Relaxed crystal structures

NdIr3Ga2 (P6/mmm), relaxed in r2SCAN:
{"group": "P6/mmm", "cell": {"a": 5.582, "c": 3.867}, "sites": [["Nd", "1a", 0, 0, 0], ["Ir", "3g", 0.5, 0, 0.5], ["Ga", "2c", "1/3", "2/3", 0]]}

ThIr3Ga2 (P6/mmm), relaxed in r2SCAN:
{"group": "P6/mmm", "cell": {"a": 5.579, "c": 3.868}, "sites": [["Th", "1a", 0, 0, 0], ["Ir", "3g", 0.5, 0, 0.5], ["Ga", "2c", "1/3", "2/3", 0]]}

LiOsIr2 (Imm2), relaxed in r2SCAN:
{"group": "Imm2", "cell": {"a": 2.682, "b": 8.613, "c": 4.72}, "sites": [["Li", "2a", 0, 0, 0], ["Os", "2b", 0, 0.5, 0.0162], ["Ir", "4d", 0, 0.2388, 0.338]]}

LiIr3 (P63/mmc), no spin, relaxed in r2SCAN:
{"group": "P6_3/mmc", "cell": {"a": 5.397, "c": 4.261}, "sites": [["Li", "2c", "1/3", "2/3", 0.25], ["Ir", "6h", 0.8279, 0.6558, 0.25]]}

YIrAl (Pnma), relaxed in PBEsol:
{"group": "Pnma", "cell": {"a": 6.81, "b": 4.193, "c": 7.86}, "sites": [["Y", "4c", 0.0315, 0.25, 0.18], ["Ir", "4c", 0.2686, 0.25, 0.88], ["Al", "4c", 0.1405, 0.25, 0.5612]]}

SrThIr4 (F-43m), relaxed in r2SCAN:
{"group": "F-43m", "cell": {"a": 7.674}, "sites": [["Sr", "4a", 0, 0, 0], ["Th", "4c", 0.25, 0.25, 0.25], ["Ir", "16e", 0.6252, 0.6252, 0.6252]]}
